Relaxed structures from a DFT study of the gas-phase reaction MoO2Br2 + Si(OCH3)(OSiH3)3 → MoO(OSi(OSiH3)3)(CH3O)Br2; second reactant: a molecular model of a methoxy group, surface modeled: silica

They can include metastable forms and fragments. Learned potentials proposed many of the starting structures.

A free molecule (2 Br, 1 C, 12 H, 1 Mo, 6 O and 4 Si atoms, singlet), relaxed in ωB97X-D3(BJ):
26
pbc="F F F"
Mo 1.553 1.367 -1.047
Br 2.767 0.827 1.05
Br -0.155 0.716 -2.74
C 2.724 -1.266 -1.877
H 2.762 -1.651 -0.845
H 1.834 -1.665 -2.391
H 3.634 -1.55 -2.423
O 2.637 0.142 -1.849
O 2.154 2.803 -1.556
O 0.123 1.819 0.05
Si -0.778 0.649 0.78
O -2.314 0.778 0.331
Si -3.264 1.487 -0.819
H -3.512 0.523 -1.916
H -2.608 2.709 -1.337
H -4.549 1.837 -0.167
O -0.134 -0.75 0.234
Si -0.827 -2.159 -0.289
H -1.421 -2.865 0.873
H -1.874 -1.886 -1.3
H 0.252 -2.985 -0.879
O -0.662 0.759 2.374
Si 0.232 0.212 3.647
H 1.214 1.242 4.053
H 0.921 -1.048 3.279
H -0.71 -0.046 4.763

The reactants' complex (2 Br, 1 C, 12 H, 1 Mo, 6 O and 4 Si atoms, singlet), relaxed in ωB97X-D3(BJ):
26
pbc="F F F"
Mo 0.304 2.879 -0.386
Br -0.353 2.529 -2.687
Br 2.6 3.043 0.354
O -0.112 4.474 -0.254
O -0.694 2.115 0.711
C 2.032 0.28 -1.702
H 2.729 -0.47 -1.305
H 2.579 1.203 -1.928
H 1.557 -0.101 -2.617
O 1.032 0.588 -0.715
Si 0.043 -0.609 -0.114
O 0.641 -1.994 -0.696
Si 0.329 -3.597 -0.478
H -1.057 -3.777 0.023
H 1.291 -4.157 0.504
H 0.49 -4.281 -1.783
O -1.454 -0.403 -0.663
Si -2.921 0.215 -0.24
H -3.955 -0.703 -0.779
H -3.093 1.557 -0.842
H -3.04 0.287 1.235
O 0.104 -0.63 1.491
Si 0.207 0.219 2.898
H 1.186 1.322 2.761
H 0.678 -0.733 3.934
H -1.123 0.745 3.279
